Relaxed structures from a DFT study of O on C's site at the Si core of the basal 30° Shockley partial in SiC (P63mc)

They can include metastable forms and reference structures, such as a clean host or a free molecule. Learned potentials proposed many of the starting structures, and made any amorphous part.

The defect in the perfect supercell (C447OSi448, charge -2), relaxed in r2SCAN:
896
Lattice="18.6574 -20.1532 -1.5388 18.6574 20.1532 1.5388 0 0 12.3107" pbc="T T T"
Si 17.772 -17.642 0.008
C 17.773 -15.746 -0.003
Si 15.995 -15.12 -0.004
Si 21.332 -15.112 0.007
C 15.994 -13.231 0
C 21.326 -13.223 0.003
Si 14.217 -12.598 -0.001
Si 19.549 -12.596 0.002
Si 24.88 -12.59 0.004
C 14.218 -10.704 0.003
C 19.548 -10.701 0.004
C 24.879 -10.697 0.004
Si 10.663 -10.077 0.003
Si 15.994 -10.079 0.003
Si 21.325 -10.076 0.004
Si 26.655 -10.075 0.003
C 10.66 -8.188 0.002
C 15.992 -8.19 0.001
C 21.323 -8.188 0.001
C 26.654 -8.187 -0.001
Si 7.103 -7.553 0.002
Si 12.437 -7.559 0.001
Si 17.768 -7.559 0.001
Si 23.099 -7.557 -0.001
Si 28.43 -7.558 -0.003
C 7.096 -5.657 0.002
C 12.434 -5.664 -0.001
C 17.766 -5.664 -0.003
C 23.097 -5.663 -0.005
C 28.427 -5.663 -0.009
Si 5.318 -5.027 0.002
Si 10.657 -5.038 0.001
Si 15.989 -5.04 -0.001
Si 21.32 -5.039 -0.004
Si 26.651 -5.039 -0.007
Si 31.979 -5.042 -0.011
C 15.991 -3.152 0.002
C 21.322 -3.151 -0.001
C 26.652 -3.15 -0.005
C 31.98 -3.153 -0.011
C 5.307 -3.136 0.014
C 10.658 -3.15 0.005
Si 3.525 -2.487 0.022
Si 8.881 -2.517 0.009
Si 14.214 -2.52 0.004
Si 19.545 -2.52 0
Si 24.876 -2.519 -0.003
Si 30.204 -2.52 -0.007
C 8.886 -0.623 0.014
C 14.218 -0.626 0.007
C 19.548 -0.626 0.003
C 24.878 -0.625 0
C 30.206 -0.627 -0.004
Si 5.297 0.012 0.046
Si 10.663 0 0.01
Si 15.994 -0.002 0.005
Si 21.325 -0.002 0.002
C 3.489 -0.594 0.09
C 18.679 -18.244 1.53
Si 20.452 -17.603 1.546
C 15.105 -15.743 1.533
Si 18.661 -15.114 1.541
C 13.328 -13.229 1.537
C 18.658 -13.225 1.54
C 23.994 -13.216 1.547
Si 16.882 -12.597 1.539
Si 22.215 -12.592 1.544
C 11.552 -10.702 1.542
C 16.882 -10.702 1.542
C 22.214 -10.698 1.544
Si 13.329 -10.078 1.542
Si 18.659 -10.078 1.542
Si 23.99 -10.075 1.543
C 7.994 -8.187 1.54
C 13.326 -8.19 1.54
C 18.657 -8.189 1.54
C 23.988 -8.187 1.539
C 29.318 -8.189 1.536
Si 9.771 -7.557 1.54
Si 15.103 -7.559 1.54
Si 20.434 -7.558 1.539
Si 25.765 -7.557 1.537
C 9.767 -5.662 1.539
C 15.1 -5.664 1.537
C 20.432 -5.664 1.535
C 25.762 -5.663 1.532
C 31.092 -5.665 1.528
Si 7.99 -5.035 1.541
Si 13.323 -5.04 1.538
Si 18.655 -5.04 1.536
Si 23.985 -5.039 1.534
Si 29.315 -5.04 1.53
C 13.325 -3.152 1.542
C 18.657 -3.152 1.539
C 23.987 -3.15 1.536
C 29.317 -3.151 1.532
C 7.991 -3.147 1.546
Si 11.549 -2.519 1.544
Si 16.88 -2.521 1.541
Si 22.21 -2.52 1.538
Si 27.541 -2.52 1.534
Si 32.87 -2.521 1.529
C 11.553 -0.625 1.548
C 16.883 -0.626 1.544
C 22.213 -0.626 1.54
C 27.543 -0.625 1.537
C 32.877 -0.628 1.534
Si 13.329 -0.002 1.546
Si 18.659 -0.002 1.542
Si 23.99 -0.001 1.539
Si 29.32 -0.001 1.535
Si 34.659 -0.007 1.534
C 8.002 1.893 1.549
C 13.329 1.887 1.543
C 18.659 1.886 1.539
C 23.989 1.887 1.537
C 29.32 1.887 1.534
C 34.653 1.883 1.531
Si 9.777 2.52 1.545
Si 15.105 2.517 1.54
Si 20.435 2.517 1.538
Si 25.766 2.518 1.535
Si 31.097 2.516 1.533
C 4.465 4.445 1.546
C 9.776 4.415 1.54
C 15.103 4.411 1.536
C 20.434 4.412 1.534
C 25.764 4.413 1.533
C 31.095 4.411 1.532
Si 8 5.041 1.542
Si 13.327 5.035 1.538
Si 18.657 5.035 1.535
Si 23.988 5.037 1.534
Si 29.319 5.037 1.533
C 7.998 6.929 1.542
C 13.327 6.924 1.539
C 18.658 6.923 1.537
C 23.989 6.926 1.537
C 29.319 6.925 1.537
Si 11.551 7.556 1.54
Si 16.881 7.553 1.538
Si 22.212 7.556 1.538
Si 27.543 7.557 1.538
C 16.881 9.447 1.539
C 11.551 9.45 1.541
C 22.213 9.451 1.541
C 27.543 9.452 1.542
Si 13.327 10.073 1.539
Si 18.658 10.07 1.538
Si 23.988 10.078 1.542
C 13.325 11.961 1.534
C 18.655 11.958 1.533
C 23.985 11.968 1.542
Si 15.101 12.589 1.532
Si 20.433 12.588 1.537
C 15.098 14.484 1.526
C 20.426 14.484 1.534
Si 18.636 15.065 1.506
C 18.618 16.933 1.48
Si 16.846 17.61 1.505
C 20.441 -15.716 1.551
Si 6.213 -2.511 1.55
C 6.225 -0.618 1.561
Si 8 0.004 1.552
C 2.723 1.986 1.562
Si 4.477 2.557 1.553
Si 2.667 0.126 1.744
O 18.988 19.153 2.846
Si 0.199 0.029 3.018
Si 19.454 17.507 3.02
Si 17.778 -17.641 3.07
C 17.772 -15.742 3.077
Si 15.995 -15.119 3.073
Si 21.328 -15.106 3.086
C 15.994 -13.229 3.077
C 21.327 -13.22 3.085
Si 14.217 -12.598 3.077
Si 19.548 -12.595 3.081
Si 24.88 -12.59 3.085
C 14.217 -10.703 3.081
C 19.548 -10.701 3.082
C 24.88 -10.697 3.084
Si 10.663 -10.077 3.08
Si 15.994 -10.078 3.081
Si 21.325 -10.076 3.082
Si 26.656 -10.075 3.081
C 10.661 -8.189 3.079
C 15.992 -8.19 3.079
C 21.323 -8.188 3.079
C 26.653 -8.187 3.077
Si 7.105 -7.556 3.079
Si 12.437 -7.559 3.079
Si 17.768 -7.559 3.079
Si 23.099 -7.557 3.077
Si 28.43 -7.558 3.074
C 7.101 -5.661 3.078
C 12.435 -5.664 3.077
C 17.766 -5.664 3.075
C 23.097 -5.663 3.073
C 28.427 -5.664 3.069
Si 5.325 -5.034 3.08
Si 10.658 -5.039 3.078
Si 15.989 -5.041 3.076
Si 21.32 -5.039 3.074
Si 26.651 -5.039 3.071
Si 31.98 -5.041 3.067
C 10.66 -3.15 3.083
C 15.991 -3.152 3.079
C 21.322 -3.151 3.076
C 26.652 -3.151 3.073
C 31.983 -3.153 3.067
C 5.323 -3.148 3.084
Si 3.552 -2.499 3.094
Si 8.883 -2.517 3.085
Si 14.214 -2.521 3.081
Si 19.545 -2.52 3.078
Si 24.876 -2.519 3.075
Si 30.207 -2.52 3.07
C 8.89 -0.623 3.092
C 14.218 -0.626 3.085
C 19.548 -0.626 3.081
C 24.878 -0.625 3.078
C 30.211 -0.626 3.073
C 35.62 -0.604 3.05
Si 5.373 0.01 3.114
Si 10.666 0 3.088
Si 15.994 -0.002 3.083
Si 21.324 -0.001 3.079
Si 26.655 -0.001 3.076
Si 31.99 -0.002 3.071
C 5.352 1.901 3.095
C 10.666 1.889 3.085
C 15.994 1.886 3.08
C 21.324 1.887 3.077
C 26.654 1.888 3.074
C 31.988 1.886 3.071
Si 7.121 2.526 3.092
Si 12.441 2.518 3.082
Si 17.77 2.517 3.078
Si 23.1 2.518 3.075
Si 28.431 2.518 3.072
Si 33.766 2.515 3.071
C 7.116 4.421 3.083
C 12.439 4.413 3.077
C 17.768 4.411 3.074
C 23.099 4.413 3.072
C 28.429 4.413 3.071
Si 10.663 5.038 3.079
Si 15.992 5.035 3.075
Si 21.322 5.036 3.073
Si 26.653 5.037 3.072
Si 31.985 5.035 3.072
Si 5.341 5.052 3.086
C 10.663 6.927 3.08
C 15.992 6.923 3.077
C 21.323 6.925 3.076
C 26.654 6.926 3.076
Si 8.886 7.559 3.081
Si 14.215 7.554 3.078
Si 19.546 7.554 3.076
Si 24.877 7.558 3.077
Si 30.209 7.556 3.076
C 14.216 9.448 3.079
C 19.547 9.448 3.078
C 8.886 9.453 3.082
C 24.878 9.453 3.08
Si 10.663 10.076 3.079
Si 15.992 10.07 3.077
Si 21.324 10.073 3.079
Si 26.654 10.077 3.08
C 15.989 11.958 3.073
C 21.32 11.962 3.077
Si 12.437 12.593 3.073
Si 17.765 12.584 3.073
Si 23.093 12.601 3.079
C 17.762 14.476 3.066
C 23.083 14.504 3.078
Si 15.987 15.109 3.066
Si 21.303 15.122 3.078
C 15.99 17 3.066
C 21.272 17.043 3.086
C 3.639 -0.621 3.164
C 18.666 -18.271 4.614
Si 20.442 -17.635 4.624
C 15.105 -15.742 4.61
C 20.437 -15.739 4.621
Si 18.66 -15.118 4.617
C 13.328 -13.229 4.615
C 18.659 -13.229 4.619
C 23.991 -13.224 4.622
Si 16.882 -12.598 4.617
Si 22.214 -12.592 4.623
C 11.552 -10.702 4.619
C 16.883 -10.703 4.62
C 22.214 -10.699 4.623
Si 13.329 -10.079 4.619
Si 18.659 -10.079 4.621
Si 23.99 -10.074 4.622
C 7.995 -8.188 4.618
C 13.326 -8.19 4.618
C 18.657 -8.19 4.618
C 23.988 -8.187 4.617
C 29.318 -8.189 4.614
Si 9.772 -7.558 4.618
Si 15.103 -7.56 4.618
Si 20.434 -7.559 4.617
Si 25.764 -7.557 4.615
C 9.769 -5.664 4.616
C 15.101 -5.665 4.615
C 20.431 -5.664 4.613
C 25.762 -5.663 4.609
C 31.091 -5.665 4.605
Si 7.993 -5.038 4.618
Si 13.324 -5.04 4.616
Si 18.655 -5.04 4.614
Si 23.985 -5.039 4.612
Si 29.315 -5.04 4.607
C 7.995 -3.15 4.623
C 13.326 -3.152 4.62
C 18.656 -3.152 4.617
C 23.987 -3.15 4.613
C 29.317 -3.152 4.608
Si 6.221 -2.513 4.627
Si 11.549 -2.519 4.622
Si 16.88 -2.521 4.619
Si 22.21 -2.52 4.615
Si 27.541 -2.519 4.611
Si 32.876 -2.518 4.603
C 0.926 -0.644 4.624
C 11.553 -0.625 4.627
C 16.883 -0.626 4.622
C 22.213 -0.626 4.618
C 27.544 -0.625 4.614
C 32.895 -0.624 4.6
Si 8.015 0.002 4.639
Si 13.329 -0.002 4.624
Si 18.659 -0.002 4.62
Si 23.989 -0.001 4.616
Si 29.321 -0.001 4.611
Si 34.689 0 4.584
C 2.675 1.891 4.627
C 8.008 1.892 4.63
C 13.33 1.887 4.621
C 18.659 1.886 4.617
C 23.989 1.888 4.614
C 29.321 1.888 4.611
C 34.66 1.887 4.607
Si 4.453 2.525 4.628
Si 9.78 2.521 4.625
Si 15.105 2.517 4.618
Si 20.435 2.517 4.615
Si 25.765 2.518 4.612
Si 31.098 2.517 4.609
C 4.447 4.421 4.621
C 9.777 4.415 4.619
C 15.104 4.411 4.614
C 20.434 4.412 4.612
C 25.764 4.413 4.61
C 31.096 4.412 4.609
Si 8.001 5.041 4.622
Si 13.327 5.036 4.616
Si 18.657 5.035 4.613
Si 23.988 5.037 4.612
Si 29.319 5.037 4.61
C 7.999 6.93 4.621
C 13.327 6.924 4.617
C 18.658 6.923 4.615
C 23.989 6.926 4.615
C 29.319 6.926 4.615
Si 11.551 7.557 4.619
Si 16.881 7.554 4.616
Si 22.212 7.556 4.615
Si 27.543 7.558 4.615
C 16.882 9.448 4.617
C 11.552 9.451 4.619
C 22.213 9.45 4.618
C 27.543 9.452 4.619
Si 13.328 10.074 4.617
Si 18.659 10.071 4.617
Si 23.989 10.078 4.618
C 13.326 11.962 4.612
C 18.657 11.959 4.613
C 23.985 11.968 4.616
Si 15.102 12.591 4.611
Si 20.433 12.591 4.615
C 15.099 14.487 4.604
C 20.428 14.487 4.616
Si 18.65 15.095 4.61
C 18.652 16.988 4.608
Si 16.886 17.654 4.601
C 6.251 -0.62 4.652
Si 2.697 -0.002 4.654
C 28.426 -5.664 6.145
Si 26.65 -5.039 6.148
Si 31.98 -5.041 6.142
C 26.651 -3.151 6.149
C 31.983 -3.152 6.14
Si 30.207 -2.52 6.145
C 30.214 -0.625 6.146
C 35.548 -0.628 6.14
Si 0.009 -0.008 6.143
Si 31.995 -0.002 6.139
C 31.989 1.886 6.146
Si 28.431 2.518 6.149
Si 33.767 2.515 6.145
C 23.099 4.413 6.15
C 28.429 4.413 6.148
Si 26.653 5.037 6.15
Si 31.985 5.035 6.149
Si 12.437 12.593 6.15
C 17.763 14.483 6.146
Si 15.988 15.115 6.141
C 15.994 17.005 6.137
Si 19.556 17.626 6.149
Si 17.773 -17.642 6.152
C 17.771 -15.746 6.155
Si 15.994 -15.119 6.15
Si 21.324 -15.117 6.16
C 15.994 -13.23 6.155
C 21.324 -13.228 6.16
Si 14.217 -12.598 6.155
Si 19.547 -12.599 6.159
Si 24.879 -12.594 6.16
C 14.217 -10.704 6.158
C 19.548 -10.704 6.16
C 24.879 -10.7 6.16
Si 10.663 -10.078 6.158
Si 15.994 -10.079 6.159
Si 21.324 -10.077 6.16
Si 26.655 -10.076 6.159
C 10.661 -8.189 6.157
C 15.992 -8.191 6.157
C 21.322 -8.189 6.157
C 26.653 -8.188 6.154
Si 7.107 -7.557 6.157
Si 12.437 -7.559 6.157
Si 17.768 -7.559 6.156
Si 23.099 -7.557 6.155
Si 28.429 -7.559 6.152
C 7.104 -5.663 6.156
C 12.435 -5.664 6.155
C 17.766 -5.664 6.153
C 23.096 -5.663 6.15
Si 5.329 -5.038 6.157
Si 10.658 -5.04 6.156
Si 15.989 -5.041 6.154
Si 21.32 -5.039 6.152
C 10.661 -3.151 6.161
C 15.991 -3.152 6.157
C 21.322 -3.151 6.154
C 5.331 -3.149 6.164
Si 3.557 -2.517 6.168
Si 8.885 -2.518 6.165
Si 14.214 -2.521 6.159
Si 19.545 -2.52 6.156
Si 24.875 -2.519 6.152
C 3.57 -0.624 6.198
C 8.897 -0.624 6.177
C 14.217 -0.626 6.163
C 19.548 -0.626 6.159
C 24.877 -0.625 6.154
Si 5.345 0.002 6.181
Si 10.669 -0.001 6.17
Si 15.994 -0.002 6.161
Si 21.324 -0.001 6.157
Si 26.654 -0.001 6.152
C 5.337 1.891 6.17
C 10.667 1.888 6.164
C 15.994 1.886 6.158
C 21.324 1.887 6.154
C 26.654 1.888 6.151
Si 7.113 2.521 6.166
Si 12.442 2.518 6.16
Si 17.77 2.516 6.155
Si 23.101 2.518 6.153
C 7.11 4.416 6.159
C 12.439 4.412 6.155
C 17.768 4.411 6.152
Si 5.333 5.04 6.161
Si 10.663 5.038 6.157
Si 15.992 5.035 6.153
Si 21.322 5.036 6.151
C 10.663 6.926 6.158
C 15.992 6.923 6.154
C 21.324 6.924 6.154
C 26.654 6.926 6.153
Si 8.887 7.559 6.16
Si 14.216 7.555 6.156
Si 19.547 7.554 6.154
Si 24.877 7.557 6.154
Si 30.209 7.557 6.154
C 14.217 9.449 6.156
C 19.548 9.448 6.156
C 8.887 9.453 6.16
C 24.878 9.453 6.157
Si 10.663 10.076 6.157
Si 15.993 10.072 6.155
Si 21.324 10.074 6.157
Si 26.655 10.077 6.158
C 15.991 11.96 6.15
C 21.322 11.962 6.155
Si 17.766 12.588 6.151
Si 23.099 12.595 6.156
C 23.097 14.489 6.156
Si 21.323 15.112 6.155
C 21.326 16.998 6.162
C 18.66 -18.277 7.698
Si 20.437 -17.639 7.706
C 15.104 -15.742 7.688
C 20.435 -15.744 7.699
Si 18.659 -15.126 7.697
C 13.328 -13.229 7.693
C 18.658 -13.234 7.698
C 23.99 -13.226 7.699
Si 16.882 -12.601 7.695
Si 22.213 -12.596 7.699
C 11.552 -10.702 7.697
C 16.883 -10.705 7.698
C 22.214 -10.701 7.699
Si 13.329 -10.079 7.697
Si 18.659 -10.079 7.698
Si 23.99 -10.076 7.698
C 7.995 -8.188 7.697
C 13.326 -8.19 7.696
C 18.657 -8.19 7.696
C 23.987 -8.188 7.694
C 29.317 -8.19 7.691
Si 9.772 -7.558 7.696
Si 15.103 -7.56 7.695
Si 20.433 -7.559 7.695
Si 25.764 -7.558 7.692
C 9.769 -5.663 7.695
C 15.1 -5.665 7.693
C 20.431 -5.664 7.691
C 25.762 -5.663 7.687
C 31.09 -5.666 7.68
Si 7.992 -5.038 7.696
Si 13.323 -5.04 7.694
Si 18.655 -5.04 7.692
Si 23.985 -5.039 7.689
Si 29.314 -5.04 7.683
C 13.325 -3.152 7.698
C 18.657 -3.152 7.694
C 23.987 -3.15 7.691
C 29.315 -3.152 7.683
C 7.994 -3.149 7.703
Si 6.218 -2.516 7.707
Si 11.548 -2.52 7.701
Si 16.88 -2.521 7.696
Si 22.21 -2.52 7.693
Si 27.539 -2.52 7.687
Si 32.868 -2.522 7.679
C 0.892 -0.631 7.695
C 6.223 -0.623 7.723
C 11.554 -0.626 7.708
C 16.883 -0.626 7.699
C 22.213 -0.626 7.696
C 27.542 -0.625 7.689
C 32.873 -0.628 7.681
Si 2.67 -0.002 7.723
Si 8 0.001 7.713
Si 13.33 -0.002 7.703
Si 18.659 -0.002 7.697
Si 23.989 -0.001 7.694
Si 29.318 -0.001 7.684
Si 34.651 -0.005 7.674
C 2.668 1.887 7.708
C 7.999 1.889 7.706
C 13.33 1.886 7.699
C 18.659 1.886 7.695
C 23.989 1.887 7.692
C 29.32 1.887 7.687
C 34.653 1.884 7.686
Si 4.445 2.519 7.706
Si 9.776 2.519 7.702
Si 15.106 2.517 7.696
Si 20.435 2.517 7.693
Si 25.766 2.518 7.69
Si 31.098 2.517 7.685
C 4.443 4.414 7.699
C 9.774 4.414 7.696
C 15.104 4.411 7.692
C 20.434 4.412 7.689
C 25.764 4.413 7.688
C 31.096 4.412 7.686
Si 7.997 5.038 7.698
Si 13.327 5.036 7.693
Si 18.657 5.035 7.691
Si 23.988 5.037 7.689
Si 29.319 5.037 7.688
C 7.998 6.927 7.698
C 13.328 6.924 7.694
C 18.658 6.923 7.692
C 23.989 6.926 7.692
C 29.32 6.925 7.692
Si 11.552 7.557 7.696
Si 16.881 7.554 7.693
Si 22.212 7.556 7.693
Si 27.543 7.557 7.693
C 16.882 9.448 7.694
C 11.552 9.451 7.696
C 22.213 9.45 7.696
C 27.543 9.452 7.697
Si 13.328 10.074 7.694
Si 18.659 10.071 7.693
Si 23.989 10.076 7.697
C 13.326 11.962 7.689
C 18.657 11.959 7.69
C 23.987 11.964 7.695
Si 15.102 12.592 7.686
Si 20.433 12.592 7.693
C 15.099 14.488 7.678
C 20.431 14.487 7.691
Si 18.654 15.108 7.684
C 18.656 16.996 7.68
Si 16.881 17.632 7.678
Si 17.773 -17.662 9.24
C 17.774 -15.761 9.24
Si 15.994 -15.125 9.231
Si 21.322 -15.118 9.24
C 15.995 -13.235 9.233
C 21.324 -13.228 9.238
Si 14.218 -12.6 9.233
Si 19.547 -12.598 9.236
Si 24.88 -12.591 9.235
C 14.218 -10.705 9.236
C 19.548 -10.703 9.237
C 24.88 -10.698 9.236
Si 10.663 -10.077 9.236
Si 15.994 -10.079 9.236
Si 21.324 -10.077 9.237
Si 26.655 -10.075 9.236
C 10.66 -8.189 9.236
C 15.992 -8.191 9.234
C 21.322 -8.188 9.234
C 26.653 -8.188 9.232
Si 7.106 -7.556 9.235
Si 12.437 -7.559 9.235
Si 17.768 -7.559 9.234
Si 23.099 -7.557 9.232
Si 28.429 -7.558 9.229
C 7.102 -5.661 9.234
C 12.434 -5.664 9.233
C 17.766 -5.665 9.23
C 23.097 -5.663 9.228
C 28.427 -5.663 9.223
Si 5.326 -5.036 9.235
Si 10.657 -5.039 9.235
Si 15.989 -5.041 9.232
Si 21.32 -5.04 9.229
Si 26.651 -5.039 9.226
Si 31.976 -5.044 9.218
C 10.657 -3.15 9.24
C 15.991 -3.152 9.235
C 21.322 -3.151 9.232
C 26.652 -3.15 9.227
C 31.975 -3.156 9.215
C 5.325 -3.148 9.243
Si 3.549 -2.518 9.245
Si 8.879 -2.517 9.244
Si 14.214 -2.521 9.237
Si 19.545 -2.52 9.233
Si 24.876 -2.519 9.23
Si 30.201 -2.521 9.221
C 14.219 -0.626 9.241
C 19.548 -0.626 9.236
C 24.878 -0.625 9.232
C 30.199 -0.627 9.222
C 35.528 -0.632 9.215
Si 10.661 -0.001 9.246
Si 15.995 -0.002 9.238
Si 21.325 -0.001 9.234
Si 26.655 -0.001 9.23
Si 31.971 -0.003 9.214
C 5.33 1.89 9.248
C 10.664 1.887 9.241
C 15.994 1.886 9.235
C 21.324 1.887 9.232
C 26.655 1.887 9.229
C 31.984 1.886 9.224
Si 7.108 2.519 9.244
Si 12.44 2.517 9.237
Si 17.77 2.516 9.233
Si 23.101 2.518 9.23
Si 28.432 2.518 9.227
Si 33.762 2.517 9.223
C 7.108 4.415 9.237
C 12.438 4.412 9.232
C 17.768 4.411 9.229
C 23.099 4.413 9.227
C 28.43 4.412 9.226
Si 5.331 5.038 9.239
Si 10.662 5.037 9.234
Si 15.992 5.035 9.23
Si 21.322 5.035 9.229
Si 26.653 5.037 9.227
Si 31.984 5.035 9.227
C 10.663 6.926 9.235
C 15.993 6.923 9.232
C 21.324 6.924 9.231
C 26.654 6.926 9.231
Si 8.886 7.558 9.236
Si 14.216 7.554 9.233
Si 19.547 7.553 9.231
Si 24.877 7.557 9.232
Si 30.208 7.556 9.232
C 14.216 9.449 9.234
C 19.548 9.447 9.232
C 8.887 9.452 9.236
C 24.878 9.452 9.236
Si 10.663 10.075 9.234
Si 15.993 10.071 9.232
Si 21.324 10.074 9.234
Si 26.655 10.076 9.236
C 15.99 11.959 9.226
C 21.322 11.962 9.232
Si 12.436 12.593 9.226
Si 17.767 12.588 9.226
Si 23.099 12.595 9.234
C 17.762 14.482 9.218
C 23.096 14.49 9.233
Si 15.986 15.108 9.217
Si 21.319 15.112 9.232
C 15.987 16.997 9.214
C 21.321 17.001 9.239
Si 19.544 17.628 9.222
C 3.545 -0.624 9.275
C 8.882 -0.624 9.254
Si 5.325 0.002 9.261
C 32.843 -0.632 10.749
Si 34.603 -0.004 10.732
C 18.672 -18.337 10.805
Si 20.451 -17.642 10.798
C 15.103 -15.745 10.767
C 20.432 -15.744 10.779
Si 18.66 -15.118 10.775
C 13.328 -13.23 10.77
C 18.659 -13.23 10.774
C 23.993 -13.217 10.773
Si 16.883 -12.599 10.773
Si 22.214 -12.593 10.775
C 11.552 -10.702 10.775
C 16.883 -10.704 10.775
C 22.214 -10.699 10.776
Si 13.329 -10.079 10.775
Si 18.659 -10.079 10.775
Si 23.991 -10.075 10.775
C 7.993 -8.187 10.775
C 13.326 -8.19 10.774
C 18.657 -8.19 10.773
C 23.988 -8.187 10.772
C 29.318 -8.189 10.769
Si 9.77 -7.557 10.774
Si 15.103 -7.56 10.773
Si 20.434 -7.558 10.772
Si 25.765 -7.557 10.77
C 9.766 -5.661 10.773
C 15.1 -5.665 10.77
C 20.431 -5.664 10.768
C 25.762 -5.662 10.765
C 31.091 -5.665 10.76
Si 7.988 -5.035 10.775
Si 13.323 -5.04 10.772
Si 18.655 -5.04 10.769
Si 23.985 -5.039 10.767
Si 29.315 -5.04 10.762
C 13.325 -3.152 10.775
C 18.657 -3.152 10.772
C 23.987 -3.15 10.769
C 29.316 -3.151 10.763
C 7.986 -3.146 10.782
Si 6.206 -2.511 10.788
Si 11.548 -2.519 10.778
Si 16.88 -2.521 10.774
Si 22.211 -2.52 10.771
Si 27.54 -2.519 10.767
Si 32.856 -2.526 10.753
C 0.872 -0.654 10.774
C 6.2 -0.618 10.807
C 11.553 -0.625 10.783
C 16.883 -0.627 10.777
C 22.213 -0.626 10.773
C 27.542 -0.626 10.769
Si 2.651 0.001 10.822
Si 7.987 0.001 10.793
Si 13.329 -0.002 10.779
Si 18.66 -0.002 10.775
Si 23.99 -0.001 10.771
Si 29.319 -0.002 10.766
C 2.662 1.886 10.79
C 7.998 1.889 10.782
C 13.329 1.886 10.776
C 18.659 1.886 10.772
C 23.99 1.887 10.769
C 29.32 1.886 10.766
C 34.645 1.882 10.763
Si 4.443 2.52 10.788
Si 9.775 2.518 10.778
Si 15.105 2.516 10.774
Si 20.436 2.517 10.771
Si 25.766 2.518 10.768
Si 31.097 2.516 10.764
C 4.442 4.416 10.78
C 9.774 4.413 10.772
C 15.103 4.411 10.769
C 20.434 4.412 10.767
C 25.764 4.413 10.766
C 31.095 4.411 10.765
Si 7.998 5.039 10.774
Si 13.327 5.035 10.771
Si 18.657 5.035 10.768
Si 23.988 5.037 10.767
Si 29.319 5.036 10.766
C 7.998 6.928 10.774
C 13.327 6.924 10.772
C 18.658 6.923 10.77
C 23.989 6.926 10.77
C 29.319 6.925 10.77
Si 11.551 7.556 10.773
Si 16.881 7.553 10.771
Si 22.212 7.556 10.771
Si 27.543 7.557 10.771
C 16.882 9.447 10.771
C 22.213 9.45 10.773
C 11.551 9.45 10.774
C 27.543 9.452 10.775
Si 13.327 10.073 10.772
Si 18.659 10.069 10.77
Si 23.989 10.076 10.774
C 13.324 11.96 10.767
C 18.657 11.955 10.764
C 23.987 11.965 10.774
Si 15.099 12.587 10.763
Si 20.432 12.591 10.77
C 15.094 14.481 10.753
C 20.428 14.487 10.769
Si 18.648 15.101 10.756
C 18.646 16.99 10.752
Si 16.87 17.625 10.753
Si 18.649 20.142 10.761
Si 37.2 -0.064 12.218
C 35.456 -0.643 12.251
Si 26.655 -0.001 12.309
Si 31.982 -0.004 12.304
C 5.337 1.899 12.326
C 10.664 1.888 12.317
C 15.994 1.886 12.313
C 21.324 1.887 12.31
C 26.655 1.887 12.307
C 31.985 1.884 12.304
Si 7.113 2.521 12.319
Si 12.44 2.517 12.314
Si 17.77 2.516 12.311
Si 23.101 2.518 12.308
Si 28.431 2.517 12.305
Si 33.761 2.513 12.306
C 7.112 4.418 12.313
C 12.439 4.412 12.309
C 17.768 4.411 12.307
C 23.099 4.412 12.305
C 28.43 4.412 12.304
Si 5.339 5.05 12.314
Si 10.662 5.037 12.311
Si 15.992 5.034 12.308
Si 21.322 5.036 12.306
Si 26.653 5.037 12.305
Si 31.984 5.035 12.305
C 10.662 6.926 12.312
C 15.992 6.923 12.31
C 21.324 6.924 12.309
C 26.654 6.926 12.309
Si 8.886 7.559 12.313
Si 14.215 7.554 12.311
Si 19.547 7.554 12.309
Si 24.877 7.558 12.31
Si 30.209 7.556 12.31
C 14.215 9.447 12.311
C 19.548 9.448 12.311
C 8.886 9.453 12.314
C 24.878 9.453 12.314
Si 10.662 10.075 12.312
Si 15.991 10.068 12.309
Si 21.324 10.073 12.312
Si 26.654 10.077 12.314
C 15.986 11.954 12.304
C 21.322 11.962 12.309
Si 12.437 12.593 12.305
Si 17.761 12.576 12.298
Si 23.098 12.596 12.312
C 17.751 14.462 12.283
C 23.093 14.492 12.311
Si 15.979 15.099 12.29
Si 21.318 15.113 12.31
C 15.971 16.986 12.282
C 21.316 17.003 12.32
Si 19.535 17.602 12.288
